Relaxed structures from a DFT study of these cases:
- an O vacancy with added H near the interface of Si4O5N2 on Si(001)
- an O vacancy near the interface of Si4O5N2 on Si(001)

They can include metastable forms and reference structures, such as a clean host or a free molecule. Learned potentials proposed many of the starting structures, and made any amorphous part.

A periodic cell (H7N22O53Si154, charge -2, net moment 1 μB), relaxed in r2SCAN:
236
Lattice="11.5491 0 0 0 11.5491 0 -0.5436 -0.5228 28.8671" pbc="T T T"
O 10.879 7.327 0.113
O 3.289 11.325 0.317
O 0.398 11.352 0.277
Si 9.277 3.822 0.521
Si 10.303 11.413 0.494
O 5.095 6.029 0.579
Si 4.538 7.549 0.639
Si 4.933 11.259 0.623
Si 2.162 3.563 0.681
Si 5.142 3.272 0.828
Si 9.456 7.469 0.999
Si 2.249 7.598 1.033
Si 1.836 11.359 1.121
Si 9.557 1.787 1.794
O 5.56 8.086 1.79
Si 5.452 5.236 2.016
Si 1.793 5.533 2.041
Si 9.56 9.592 1.969
Si 5.479 1.456 2.135
Si 1.831 1.828 2.247
Si 9.402 5.509 2.182
Si 5.544 9.669 2.268
Si 1.818 9.439 2.392
Si 7.585 1.729 3.248
Si 11.345 1.86 3.41
Si 7.401 5.601 3.374
Si 11.4 5.568 3.426
Si 7.621 9.657 3.385
Si 3.658 5.571 3.511
Si 11.343 9.468 3.528
Si 3.699 1.729 3.636
Si 3.706 9.578 3.734
Si 7.503 3.662 4.724
Si 7.517 7.606 4.691
Si 7.596 -0.056 4.815
Si 11.364 7.508 4.82
Si 11.372 11.46 4.799
Si 3.711 3.695 4.919
Si 11.383 3.71 4.858
Si 3.714 7.528 4.878
Si 3.663 11.454 5.06
Si 9.42 7.547 6.141
Si 5.68 -0.106 6.232
Si 9.487 -0.094 6.203
Si 1.756 3.698 6.238
Si 5.661 3.692 6.219
Si 9.422 3.715 6.162
Si 1.752 7.553 6.19
Si 5.664 7.571 6.181
Si 1.688 -0.102 6.263
Si 9.448 5.646 7.537
Si 1.737 9.488 7.546
Si 9.465 9.492 7.517
Si 1.752 1.799 7.619
Si 5.654 1.789 7.604
Si 9.476 1.812 7.575
Si 1.769 5.646 7.574
Si 5.669 5.646 7.551
Si 5.648 9.497 7.557
Si 3.709 1.779 8.936
Si -0.164 5.659 8.924
Si 3.723 5.66 8.919
Si 7.563 5.659 8.942
Si -0.164 9.505 8.914
Si 3.682 9.514 8.885
Si 7.567 9.511 8.925
Si -0.159 1.803 8.965
Si 7.567 1.785 8.96
Si -0.138 -0.136 10.322
Si 3.699 -0.146 10.301
Si 7.563 -0.137 10.341
Si -0.13 3.731 10.294
Si 3.722 3.712 10.274
Si 7.567 3.722 10.28
Si -0.135 7.609 10.286
Si 3.696 7.614 10.272
Si 7.57 7.6 10.292
Si 1.806 3.701 11.649
Si 5.647 3.734 11.63
Si 9.489 3.705 11.62
Si 9.504 7.633 11.641
Si 5.625 7.673 11.622
Si 1.801 -0.144 11.701
Si 5.605 -0.134 11.685
Si 9.503 -0.128 11.703
Si 1.788 7.584 11.671
Si 5.582 5.724 12.886
Si 9.549 5.659 12.884
Si 5.617 1.812 13.01
Si 9.505 1.819 13.038
Si 1.803 5.62 12.997
Si 1.795 1.795 13.063
Si 1.848 9.487 13.095
Si 5.665 9.534 13.123
Si 9.504 9.513 13.096
Si 7.574 5.82 14.071
Si -0.148 5.516 14.319
Si -0.139 1.768 14.443
Si 7.552 1.793 14.358
Si 3.733 1.894 14.428
Si 3.736 5.72 14.356
Si -0.097 9.418 14.434
Si 3.764 9.469 14.539
Si 7.609 9.639 14.532
Si 7.391 3.904 15.314
Si 7.601 7.574 15.646
Si 3.828 -0.044 15.747
Si -0.002 7.407 15.668
Si -0.145 -0.2 15.782
Si 3.647 3.861 15.811
Si -0.186 3.663 15.867
Si 3.71 7.502 15.928
Si 7.704 0.049 16.004
Si 9.143 3.87 16.767
Si 5.683 4.492 16.827
Si 9.571 7.072 16.838
Si 1.83 0.262 16.887
H 1.797 1.763 16.914
Si 5.791 6.847 16.94
Si 5.68 0.097 17.232
Si 1.747 4.484 17.164
Si 1.741 7.015 17.225
Si 9.716 -0.079 17.461
N 9.38 5.415 17.468
O 8.37 2.788 17.806
O 5.6 10.257 18.136
N 5.689 1.455 18.382
O 6.141 4.04 18.385
O 9.499 10.165 18.413
O 6.289 7.004 18.506
N 9.879 7.579 18.49
O 10.198 1.065 18.551
Si 6.964 2.655 18.622
O 1.97 3.777 18.649
Si 9.769 5.957 19.029
O 3.483 8.86 19.004
Si 1.891 -0.025 19.171
Si 4.519 10.028 19.343
Si 9.455 8.903 19.436
N 3.62 -0.044 19.47
Si 1.933 8.422 19.498
O 11.153 5.345 19.614
Si 4.565 1.368 19.736
N 1.038 1.401 19.82
N 1.199 10.073 19.79
Si 7.159 7.03 19.868
Si 10.87 1.259 20.031
Si 1.873 2.905 20.023
N 7.862 8.613 20.017
O 7.44 2.279 20.118
N 8.466 5.86 20.135
N 3.464 2.49 20.559
O 10.472 9.001 20.74
O 5.39 9.641 20.666
O 7.535 -0.37 20.757
O 10.657 -0.055 20.936
O 10.105 2.414 20.902
H 6.158 6.831 20.919
H 1.673 7.059 20.956
Si 6.986 9.677 21.006
O 1.007 3.744 21.12
Si 0.321 5.233 21.085
Si 0.032 10.166 21.054
Si 7.048 1.116 21.204
N 5.372 1.143 21.297
O 1.538 6.192 21.5
Si 8.863 5.502 21.762
H 2.927 0.426 22.037
Si 3.869 1.55 22.028
N 10.552 5.615 22.136
O 8.427 4.009 22.213
Si 9.195 2.581 22.258
O 7.993 1.499 22.458
O 0.728 10.298 22.536
O 7.977 6.56 22.616
O 7.222 9.187 22.554
Si 7.139 7.752 23.308
O 5.549 7.382 23.373
O 3.92 1.993 23.602
O 10.108 2.448 23.576
H 1.533 5.655 23.662
Si 10.841 6.112 23.748
O 10.62 7.734 23.945
Si 1.015 10.821 24.064
N 0.789 5.522 24.346
O 3.148 8.041 24.347
O 2.491 -0.104 24.378
H 7 4.354 24.374
O -0.005 0.463 24.461
O 9.597 5.49 24.589
Si 4.635 7.493 24.7
Si 3.549 1.026 24.892
Si 10.499 1.614 24.897
N 7.747 7.728 24.919
N 0.811 9.416 25.039
N 7.031 4.936 25.199
Si 10.822 8.707 25.236
O 4.891 0.28 25.412
O 4.531 6.02 25.407
Si 8.296 6.073 25.354
O 9.727 9.878 25.404
O 9.23 0.892 25.61
Si 2.124 8.469 25.553
N 5.306 8.633 25.805
O -0.442 2.678 25.947
Si 1.285 5.549 25.991
Si 6.99 8.832 26.026
N 7.237 10.554 26.017
O 2.992 1.95 26.102
Si 5.663 5.142 26.2
Si 8.876 10.991 26.235
O 1.816 7.056 26.299
O 2.412 4.462 26.425
Si 5.903 -0.071 26.647
O 10.832 7.827 26.592
O 2.883 9.408 26.623
N 5.039 3.664 26.806
Si 3.346 3.273 27.012
N -0.08 5.208 26.985
N 8.775 6.155 26.978
Si 4.377 9.129 27.153
O 6.47 1.306 27.296
Si -0.433 3.551 27.306
O 6.22 6.047 27.441
Si 10.386 6.48 27.387
O 7.375 8.392 27.55
O 9.213 10.965 27.826
Si 6.024 2.747 27.94
N 5.051 10.554 27.861
Si 7.551 6.815 27.98
O 9.764 3.469 28.15
O 4.296 7.913 28.2
O 0.643 2.839 28.263
O 7.348 3.468 28.525
H 1.161 7.32 28.556
N 3.137 2.961 28.723

A periodic cell (H7N22O53Si154, charge -1), relaxed in r2SCAN:
236
Lattice="11.5491 0 0 0 11.5491 0 -0.5436 -0.5228 28.8671" pbc="T T T"
O 10.912 7.283 0.141
O 3.299 11.331 0.318
O 0.395 11.361 0.299
Si 9.301 3.834 0.541
Si 10.299 11.416 0.502
O 5.14 6.031 0.587
Si 4.567 7.543 0.649
Si 4.942 11.254 0.618
Si 2.193 3.568 0.665
Si 5.183 3.284 0.822
Si 9.472 7.448 0.989
Si 2.267 7.602 1.01
Si 1.844 11.363 1.121
Si 9.558 1.793 1.806
O 5.546 8.079 1.836
Si 5.466 5.241 2.031
Si 1.792 5.541 2.022
Si 9.553 9.579 1.959
Si 5.478 1.46 2.133
Si 1.836 1.836 2.239
Si 9.387 5.513 2.206
Si 5.53 9.671 2.284
Si 1.815 9.435 2.38
Si 7.577 1.732 3.261
Si 11.347 1.87 3.413
Si 7.394 5.611 3.399
Si 11.4 5.571 3.425
Si 7.613 9.662 3.388
Si 3.647 5.576 3.504
Si 11.335 9.468 3.518
Si 3.694 1.734 3.636
Si 3.685 9.582 3.741
Si 7.488 3.666 4.731
Si 7.494 7.617 4.699
Si 7.576 -0.053 4.82
Si 11.354 -0.086 4.79
Si 11.348 7.511 4.815
Si 3.688 3.704 4.913
Si 11.369 3.717 4.86
Si 3.692 7.528 4.875
Si 3.635 -0.088 5.06
Si 9.398 7.55 6.14
Si 5.652 -0.1 6.232
Si 9.467 -0.085 6.202
Si 1.736 3.703 6.238
Si 5.631 3.698 6.212
Si 9.403 3.722 6.164
Si 1.728 7.552 6.19
Si 5.634 7.574 6.184
Si 1.659 -0.093 6.262
Si 9.407 5.65 7.548
Si 1.698 9.494 7.542
Si 9.433 9.497 7.517
Si 1.712 1.807 7.62
Si 5.61 1.801 7.597
Si 9.438 1.822 7.579
Si 1.734 5.648 7.584
Si 5.636 5.648 7.558
Si 5.608 9.5 7.557
Si 3.666 1.787 8.934
Si 3.685 5.659 8.927
Si 11.343 5.659 8.934
Si 3.638 9.519 8.88
Si 7.525 9.513 8.918
Si 11.347 9.51 8.913
Si 7.515 1.805 8.951
Si 11.351 1.817 8.966
Si 7.519 5.657 8.957
Si -0.194 -0.125 10.31
Si 3.64 -0.139 10.291
Si 7.488 -0.12 10.309
Si -0.181 3.732 10.313
Si 3.673 3.711 10.284
Si 7.513 3.724 10.303
Si -0.185 7.614 10.285
Si 3.646 7.621 10.269
Si 7.514 7.605 10.293
Si 9.435 3.701 11.646
Si 9.447 7.635 11.638
Si 5.566 7.68 11.63
Si 1.74 -0.132 11.692
Si 5.541 -0.134 11.676
Si 9.418 -0.095 11.655
Si 1.761 3.706 11.668
Si 5.586 3.727 11.658
Si 1.734 7.589 11.675
Si 5.521 5.732 12.899
Si 9.504 5.665 12.895
Si 5.547 1.787 13.029
Si 1.762 5.633 13.014
Si 9.385 9.559 13.029
Si 1.732 1.791 13.076
Si 9.433 1.799 13.057
Si 1.771 9.505 13.083
Si 5.571 9.546 13.128
Si 7.519 5.806 14.069
Si -0.187 5.504 14.327
Si -0.233 9.511 14.331
Si 7.471 1.75 14.384
Si 3.682 5.726 14.387
Si -0.202 1.768 14.455
Si 3.663 1.857 14.457
Si 7.525 9.645 14.513
Si 3.666 9.464 14.551
Si 7.309 3.877 15.295
Si -0.262 7.51 15.495
Si 7.493 7.58 15.611
Si -0.205 -0.195 15.793
Si 3.731 -0.079 15.806
Si 3.599 3.842 15.793
Si -0.252 3.652 15.89
Si 3.715 7.506 15.982
Si 7.613 0 16.056
H 0.873 7.594 16.465
Si 9.058 3.86 16.733
Si 5.614 4.471 16.819
Si 9.427 7.107 16.773
Si 5.751 6.818 16.948
Si 1.741 0.174 17.002
H 1.704 1.667 17.029
Si 1.713 4.417 17.16
Si 5.576 -0.033 17.31
N 9.252 5.439 17.387
Si 9.674 -0.057 17.48
O 8.306 2.76 17.781
Si 2.469 6.62 17.751
O 5.39 10.117 18.212
N 5.648 1.349 18.435
O 6.049 3.963 18.36
N 9.814 7.607 18.415
O 9.489 10.194 18.444
O 1.921 3.527 18.541
O 6.298 6.997 18.496
O 10.223 1.079 18.56
Si 6.903 2.605 18.609
Si 9.691 5.976 18.925
Si 1.849 -0.139 19.322
Si 9.412 8.903 19.42
O 11.083 5.338 19.453
Si 1.886 8.172 19.506
N 3.565 -0.129 19.606
O 3.472 8.655 19.601
Si 4.456 9.931 19.557
Si 4.534 1.3 19.793
Si 7.133 7.059 19.874
N 1.195 9.864 19.921
N 1.046 1.381 19.98
Si 1.896 2.945 20.041
N 7.821 8.651 20.012
Si 10.874 1.23 20.058
O 7.41 2.31 20.113
N 8.471 5.91 20.108
N 3.468 2.479 20.594
O 1.298 7.029 20.631
O 7.592 -0.309 20.806
Si 0.419 5.624 20.791
O 10.392 8.942 20.762
O 5.446 9.717 20.821
O 10.631 -0.12 20.904
O 10.156 2.407 20.927
H 6.145 6.841 20.932
O 1.289 4.213 20.969
Si 7.048 9.736 21.063
Si -0.033 10.084 21.111
Si 7.053 1.17 21.231
N 5.375 1.135 21.344
Si 9 5.615 21.706
N 10.732 5.822 22.017
H 2.936 0.452 22.106
Si 3.884 1.568 22.076
O 8.614 4.123 22.195
Si 9.245 2.641 22.265
O 7.984 1.63 22.473
O 8.093 6.654 22.566
O 7.343 9.253 22.601
O 0.648 10.289 22.597
Si 7.235 7.798 23.304
O 5.642 7.424 23.361
O 3.939 2.026 23.647
O 10.153 2.463 23.583
H 1.295 4.769 23.694
Si 10.945 6.139 23.694
O 10.775 7.729 24.041
Si 1.026 10.844 24.097
H 7.063 4.369 24.33
N 0.85 5.45 24.295
O 3.224 8.078 24.329
O 2.515 -0.093 24.381
O 0.034 0.502 24.513
O 9.646 5.514 24.467
Si 4.707 7.508 24.678
Si 3.578 1.022 24.913
Si 10.512 1.636 24.915
N 7.828 7.735 24.915
N 0.872 9.458 25.096
N 7.102 4.937 25.165
Si 8.377 6.073 25.309
Si 10.898 8.732 25.314
O 4.918 0.263 25.417
O 4.598 6.023 25.367
O 9.783 9.893 25.431
Si 2.189 8.482 25.532
O 9.241 0.906 25.61
N 5.373 8.619 25.814
Si 1.339 5.532 25.947
O -0.464 2.719 25.964
Si 7.056 8.826 26.024
N 7.274 10.55 26.02
O 3.031 1.931 26.139
Si 5.727 5.138 26.161
O 1.812 7.056 26.212
Si 8.907 11.002 26.241
O 2.466 4.451 26.377
Si 5.934 -0.084 26.65
O 2.946 9.366 26.646
O 10.883 7.884 26.689
N 5.088 3.667 26.788
N 8.858 6.143 26.937
Si 3.394 3.276 27.007
N -0.008 5.229 26.987
Si 4.445 9.102 27.162
O 6.49 1.297 27.301
Si -0.393 3.583 27.323
O 6.285 6.029 27.411
Si 10.451 6.49 27.405
O 7.448 8.376 27.544
O 9.223 10.995 27.836
Si 6.067 2.749 27.926
Si 7.619 6.791 27.94
N 5.091 10.539 27.873
O 0.701 2.83 28.231
O 9.848 3.542 28.239
O 4.375 7.892 28.215
O 7.405 3.456 28.493
H 1.2 7.325 28.523
N 3.179 2.991 28.726

A periodic cell (H7N22O53Si154, charge -1), relaxed in r2SCAN:
236
Lattice="11.5491 0 0 0 11.5491 0 -0.5436 -0.5228 28.8671" pbc="T T T"
O 10.88 7.328 0.114
O 3.291 11.328 0.331
O 0.391 11.359 0.299
Si 9.278 3.827 0.518
Si 10.294 11.413 0.492
O 5.092 6.03 0.582
Si 4.539 7.551 0.642
Si 4.935 11.258 0.619
Si 2.157 3.562 0.678
Si 5.138 3.271 0.823
Si 9.456 7.468 0.992
Si 2.248 7.6 1.03
Si 1.835 11.361 1.129
Si 9.558 1.792 1.798
O 5.553 8.08 1.807
Si 5.449 5.237 2.016
Si 1.795 5.535 2.042
Si 9.559 9.588 1.969
Si 5.478 1.458 2.138
Si 9.404 5.513 2.182
Si 1.833 1.829 2.253
Si 5.539 9.667 2.27
Si 1.817 9.437 2.393
Si 7.585 1.726 3.257
Si 11.345 1.864 3.415
Si 7.402 5.599 3.375
Si 11.403 5.566 3.429
Si 7.618 9.657 3.386
Si 3.658 5.572 3.515
Si 11.341 9.469 3.526
Si 3.7 1.728 3.643
Si 3.702 9.578 3.736
Si 7.509 3.661 4.724
Si 7.514 7.605 4.686
Si 7.592 -0.059 4.818
Si 11.366 7.509 4.815
Si 11.37 11.46 4.796
Si 3.714 3.695 4.921
Si 11.386 3.711 4.862
Si 3.715 7.528 4.875
Si 3.658 11.453 5.063
Si 9.419 7.547 6.133
Si 5.677 -0.107 6.233
Si 9.486 -0.092 6.201
Si 1.76 3.696 6.239
Si 5.664 3.686 6.217
Si 9.425 3.715 6.165
Si 1.753 7.551 6.187
Si 5.664 7.569 6.18
Si 1.683 -0.099 6.263
Si 9.444 5.648 7.538
Si 1.734 9.49 7.544
Si 9.466 9.492 7.517
Si 1.751 1.798 7.622
Si 5.655 1.786 7.606
Si 9.476 1.81 7.578
Si 1.772 5.647 7.576
Si 5.675 5.644 7.552
Si 5.649 9.494 7.558
Si 3.709 1.778 8.936
Si -0.165 5.661 8.923
Si 3.726 5.656 8.917
Si 7.564 5.656 8.947
Si -0.165 9.504 8.912
Si 3.68 9.514 8.879
Si 7.567 9.509 8.924
Si -0.158 1.804 8.967
Si 7.568 1.783 8.962
Si -0.137 -0.138 10.32
Si 3.7 -0.148 10.297
Si 7.565 -0.14 10.339
Si -0.134 3.732 10.293
Si 3.722 3.711 10.273
Si 7.568 3.719 10.28
Si -0.135 7.608 10.284
Si 3.698 7.615 10.264
Si 7.57 7.6 10.292
Si 1.805 3.703 11.647
Si 5.648 3.732 11.63
Si 9.488 3.704 11.621
Si 9.504 7.631 11.642
Si 5.624 7.674 11.621
Si 1.803 -0.145 11.701
Si 5.606 -0.136 11.685
Si 9.504 -0.13 11.703
Si 1.789 7.582 11.671
Si 5.58 5.723 12.884
Si 9.548 5.657 12.884
Si 5.619 1.81 13.01
Si 9.506 1.817 13.037
Si 1.803 5.62 12.998
Si 1.794 1.796 13.06
Si 1.849 9.486 13.097
Si 5.665 9.532 13.124
Si 9.506 9.511 13.097
Si 7.572 5.822 14.067
Si -0.149 5.515 14.318
Si -0.138 1.766 14.441
Si 7.553 1.792 14.356
Si 3.732 1.893 14.424
Si 3.736 5.718 14.354
Si -0.097 9.416 14.434
Si 3.765 9.467 14.539
Si 7.61 9.639 14.53
Si 7.393 3.905 15.309
Si 7.601 7.573 15.644
Si 3.827 -0.044 15.745
Si 0 7.404 15.667
Si -0.143 -0.201 15.78
Si 3.647 3.858 15.808
Si -0.186 3.661 15.865
Si 3.709 7.499 15.927
Si 7.704 0.05 16.004
Si 9.143 3.871 16.765
Si 5.684 4.491 16.823
Si 9.572 7.071 16.839
Si 1.83 0.26 16.889
H 1.8 1.761 16.903
Si 5.791 6.848 16.939
Si 5.679 0.099 17.232
Si 1.748 4.48 17.162
Si 1.742 7.009 17.225
Si 9.717 -0.079 17.462
N 9.383 5.414 17.465
O 8.369 2.785 17.795
O 5.598 10.255 18.127
N 5.689 1.457 18.377
O 6.145 4.04 18.378
O 9.499 10.163 18.407
O 10.201 1.067 18.547
O 6.293 7.002 18.502
N 9.879 7.579 18.487
Si 6.965 2.653 18.619
O 1.972 3.774 18.644
Si 9.77 5.957 19.03
O 3.481 8.863 18.996
Si 1.893 -0.022 19.174
Si 4.52 10.029 19.339
Si 9.455 8.903 19.435
N 3.622 -0.041 19.464
Si 1.936 8.429 19.504
O 11.156 5.348 19.611
Si 4.566 1.371 19.735
N 1.039 1.403 19.817
N 1.203 10.075 19.794
Si 7.16 7.03 19.868
Si 10.871 1.262 20.03
Si 1.875 2.905 20.023
N 7.861 8.613 20.014
O 7.444 2.277 20.113
N 8.467 5.86 20.133
N 3.466 2.491 20.557
O 10.474 9.001 20.736
O 5.391 9.642 20.66
O 7.536 -0.37 20.753
O 10.656 -0.054 20.932
O 10.107 2.416 20.9
H 6.157 6.83 20.917
H 1.674 7.057 20.963
Si 6.986 9.678 21.004
O 1.008 3.745 21.117
Si 0.321 5.233 21.084
Si 0.031 10.168 21.055
Si 7.05 1.116 21.202
N 5.374 1.146 21.294
O 1.54 6.191 21.501
Si 8.863 5.502 21.761
H 2.93 0.427 22.036
Si 3.872 1.552 22.028
N 10.553 5.617 22.134
O 8.428 4.009 22.212
Si 9.197 2.582 22.257
O 7.996 1.498 22.455
O 0.726 10.298 22.537
O 7.977 6.56 22.616
O 7.22 9.187 22.552
Si 7.139 7.753 23.307
O 5.549 7.382 23.375
O 3.922 1.994 23.603
O 10.111 2.45 23.576
H 1.534 5.652 23.663
Si 10.841 6.113 23.747
O 10.62 7.735 23.946
Si 1.016 10.821 24.064
N 0.789 5.524 24.347
O 2.493 -0.105 24.38
H 6.996 4.356 24.375
O 3.147 8.044 24.351
O -0.004 0.463 24.463
O 9.598 5.492 24.591
Si 4.634 7.495 24.7
Si 3.549 1.026 24.89
Si 10.501 1.614 24.894
N 7.747 7.728 24.919
N 0.811 9.417 25.042
N 7.031 4.935 25.202
Si 10.822 8.708 25.236
O 4.892 0.283 25.416
O 4.528 6.022 25.411
Si 8.296 6.074 25.351
O 9.727 9.878 25.407
O 9.231 0.896 25.612
Si 2.123 8.47 25.557
N 5.306 8.633 25.809
O -0.439 2.676 25.948
Si 1.284 5.551 25.99
Si 6.991 8.833 26.026
N 7.237 10.555 26.021
O 2.993 1.949 26.104
Si 5.662 5.144 26.199
Si 8.877 10.993 26.232
O 1.815 7.057 26.304
O 2.408 4.462 26.432
Si 5.904 -0.068 26.647
O 10.831 7.829 26.594
O 2.881 9.405 26.633
N 5.038 3.665 26.81
Si 3.344 3.273 27.009
N -0.08 5.208 26.988
N 8.774 6.154 26.979
Si 4.378 9.13 27.153
O 6.472 1.307 27.304
Si -0.437 3.552 27.302
O 6.217 6.044 27.446
Si 10.385 6.481 27.385
O 7.375 8.393 27.553
O 9.211 10.968 27.828
Si 6.023 2.748 27.938
N 5.051 10.557 27.864
Si 7.548 6.815 27.975
O 9.755 3.47 28.144
O 4.305 7.923 28.213
O 0.626 2.836 28.276
O 7.338 3.469 28.547
H 1.16 7.316 28.552
N 3.132 2.96 28.726

A periodic cell (H7N22O53Si154, net moment 1 μB), relaxed in r2SCAN:
236
Lattice="11.5491 0 0 0 11.5491 0 -0.5436 -0.5228 28.8671" pbc="T T T"
O 10.917 7.282 0.143
O 3.304 11.331 0.321
O 0.4 11.36 0.302
Si 9.304 3.833 0.541
Si 10.304 11.415 0.503
O 5.146 6.03 0.591
Si 4.946 11.253 0.62
Si 2.196 3.567 0.67
Si 4.571 7.542 0.651
Si 5.187 3.284 0.825
Si 9.477 7.447 0.99
Si 2.271 7.6 1.011
Si 1.849 11.362 1.123
Si 9.562 1.792 1.807
O 5.549 8.078 1.842
Si 5.471 5.24 2.034
Si 1.796 5.541 2.027
Si 9.557 9.578 1.959
Si 5.483 1.46 2.136
Si 1.84 1.835 2.243
Si 9.392 5.512 2.207
Si 5.533 9.67 2.286
Si 1.819 9.434 2.381
Si 7.582 1.732 3.262
Si 11.35 1.871 3.414
Si 7.399 5.61 3.402
Si 11.403 5.571 3.428
Si 7.618 9.662 3.388
Si 3.652 5.577 3.507
Si 11.338 9.468 3.518
Si 3.699 1.735 3.638
Si 3.688 9.582 3.743
Si 7.493 3.665 4.733
Si 7.498 7.618 4.699
Si 7.58 -0.053 4.82
Si 11.357 -0.086 4.79
Si 11.351 7.512 4.816
Si 3.693 3.704 4.916
Si 11.372 3.717 4.861
Si 3.696 7.529 4.877
Si 3.638 -0.087 5.061
Si 9.402 7.552 6.14
Si 5.655 -0.1 6.23
Si 9.47 -0.084 6.202
Si 1.74 3.704 6.239
Si 5.637 3.698 6.214
Si 9.407 3.721 6.167
Si 1.731 7.554 6.19
Si 5.639 7.576 6.185
Si 1.661 -0.092 6.262
Si 9.411 5.652 7.546
Si 1.701 9.495 7.541
Si 9.436 9.5 7.518
Si 1.714 1.807 7.62
Si 5.614 1.799 7.597
Si 9.442 1.82 7.582
Si 1.738 5.65 7.583
Si 5.641 5.65 7.557
Si 5.613 9.503 7.558
Si 3.669 1.788 8.932
Si 3.689 5.661 8.922
Si 11.346 5.661 8.932
Si 3.641 9.522 8.878
Si 7.53 9.519 8.922
Si 11.35 9.513 8.912
Si 7.519 1.803 8.953
Si 11.355 1.815 8.969
Si 7.524 5.66 8.956
Si -0.19 -0.127 10.317
Si 3.643 -0.137 10.288
Si 7.496 -0.118 10.32
Si -0.182 3.734 10.31
Si 3.675 3.714 10.278
Si 7.512 3.725 10.297
Si -0.183 7.616 10.282
Si 3.651 7.624 10.264
Si 7.52 7.609 10.292
Si 9.432 3.7 11.64
Si 9.453 7.641 11.638
Si 5.571 7.685 11.625
Si 1.748 -0.131 11.695
Si 5.54 -0.131 11.676
Si 9.428 -0.093 11.671
Si 1.762 3.707 11.659
Si 5.585 3.729 11.652
Si 1.738 7.593 11.667
Si 5.525 5.736 12.889
Si 9.493 5.666 12.884
Si 5.551 1.792 13.026
Si 1.764 5.636 12.999
Si 9.399 9.555 13.044
Si 1.737 1.797 13.072
Si 9.438 1.811 13.068
Si 1.788 9.499 13.086
Si 5.582 9.547 13.127
Si 7.515 5.809 14.07
Si -0.192 5.494 14.303
Si -0.206 9.528 14.345
Si 7.471 1.749 14.385
Si 3.683 5.726 14.37
Si -0.188 1.781 14.462
Si 3.664 1.859 14.45
Si 7.53 9.655 14.518
Si 3.68 9.479 14.559
Si 7.312 3.878 15.291
Si 11.183 7.498 15.438
Si 7.458 7.588 15.608
Si -0.204 -0.179 15.808
Si 3.736 -0.066 15.812
Si 3.611 3.848 15.783
Si -0.255 3.675 15.896
Si 3.717 7.508 15.967
Si 7.615 0.005 16.06
H 0.76 7.461 16.567
Si 9.047 3.861 16.748
Si 5.624 4.463 16.824
Si 9.377 7.106 16.788
Si 1.746 0.191 17.003
H 1.715 1.687 17.047
Si 5.747 6.814 16.968
Si 1.734 4.404 17.155
Si 5.58 -0.032 17.31
N 9.235 5.441 17.398
Si 9.669 -0.052 17.487
Si 2.073 6.826 17.508
O 8.298 2.76 17.788
O 5.386 10.107 18.192
N 5.646 1.34 18.444
O 6.043 3.955 18.366
N 9.818 7.61 18.413
O 9.488 10.197 18.448
O 6.273 6.982 18.52
O 10.221 1.089 18.558
Si 6.898 2.596 18.622
O 1.979 3.603 18.569
Si 9.693 5.979 18.933
Si 1.854 -0.132 19.316
O 11.095 5.343 19.443
Si 9.407 8.905 19.423
Si 1.865 8.203 19.519
O 3.463 8.621 19.519
Si 4.453 9.909 19.533
N 3.566 -0.149 19.607
Si 4.538 1.282 19.806
Si 7.133 7.049 19.891
N 1.194 9.857 19.915
N 1.052 1.396 19.957
N 7.817 8.644 20.008
Si 10.877 1.241 20.055
O 7.406 2.303 20.123
Si 1.913 2.953 20.051
N 8.476 5.907 20.112
N 3.477 2.469 20.598
O 1.325 7.014 20.588
O 7.577 -0.321 20.799
Si 0.419 5.618 20.793
O 10.395 8.943 20.759
O 5.432 9.679 20.798
O 10.646 -0.116 20.89
O 10.162 2.411 20.927
H 6.146 6.829 20.947
O 1.292 4.212 20.976
Si 7.035 9.724 21.062
Si -0.036 10.085 21.12
Si 7.054 1.158 21.241
N 5.375 1.115 21.353
Si 9.003 5.616 21.717
N 10.74 5.83 22.013
H 2.932 0.451 22.106
Si 3.887 1.56 22.09
O 8.619 4.121 22.193
Si 9.251 2.64 22.272
O 7.996 1.619 22.472
O 8.093 6.663 22.556
O 7.33 9.249 22.596
O 0.66 10.29 22.59
Si 7.231 7.796 23.312
O 5.641 7.417 23.362
O 10.159 2.466 23.585
O 3.943 2.023 23.653
H 1.243 4.704 23.724
Si 10.951 6.14 23.701
O 10.785 7.729 24.041
Si 1.031 10.844 24.102
H 7.065 4.362 24.335
N 0.855 5.447 24.292
O 3.228 8.078 24.328
O 2.52 -0.092 24.379
O 0.035 0.502 24.499
O 9.641 5.516 24.452
Si 4.708 7.505 24.683
Si 3.581 1.019 24.924
Si 10.518 1.636 24.919
N 7.832 7.735 24.916
N 0.875 9.459 25.094
N 7.102 4.938 25.165
Si 8.379 6.07 25.311
Si 10.902 8.733 25.319
O 4.923 0.26 25.421
O 4.598 6.021 25.371
O 9.787 9.893 25.429
Si 2.193 8.482 25.532
O 9.246 0.905 25.609
N 5.376 8.617 25.815
Si 1.342 5.529 25.949
O -0.451 2.717 25.964
Si 7.059 8.825 26.028
N 7.279 10.549 26.021
O 3.031 1.928 26.145
Si 5.728 5.136 26.164
O 1.81 7.055 26.205
Si 8.91 11.001 26.242
O 2.469 4.447 26.377
O 2.95 9.363 26.647
Si 5.939 -0.085 26.655
O 10.887 7.883 26.69
N 5.09 3.664 26.791
N 8.863 6.141 26.937
Si 3.397 3.275 27.012
N -0.005 5.226 26.988
Si 4.449 9.1 27.165
O 6.495 1.296 27.304
Si -0.389 3.58 27.326
O 6.289 6.028 27.412
Si 10.456 6.488 27.408
O 7.455 8.374 27.545
O 9.229 10.995 27.837
Si 6.07 2.748 27.929
Si 7.624 6.788 27.941
N 5.095 10.538 27.876
O 0.703 2.829 28.237
O 9.848 3.536 28.235
O 4.379 7.891 28.219
O 7.407 3.458 28.498
H 1.204 7.319 28.524
N 3.181 2.992 28.73
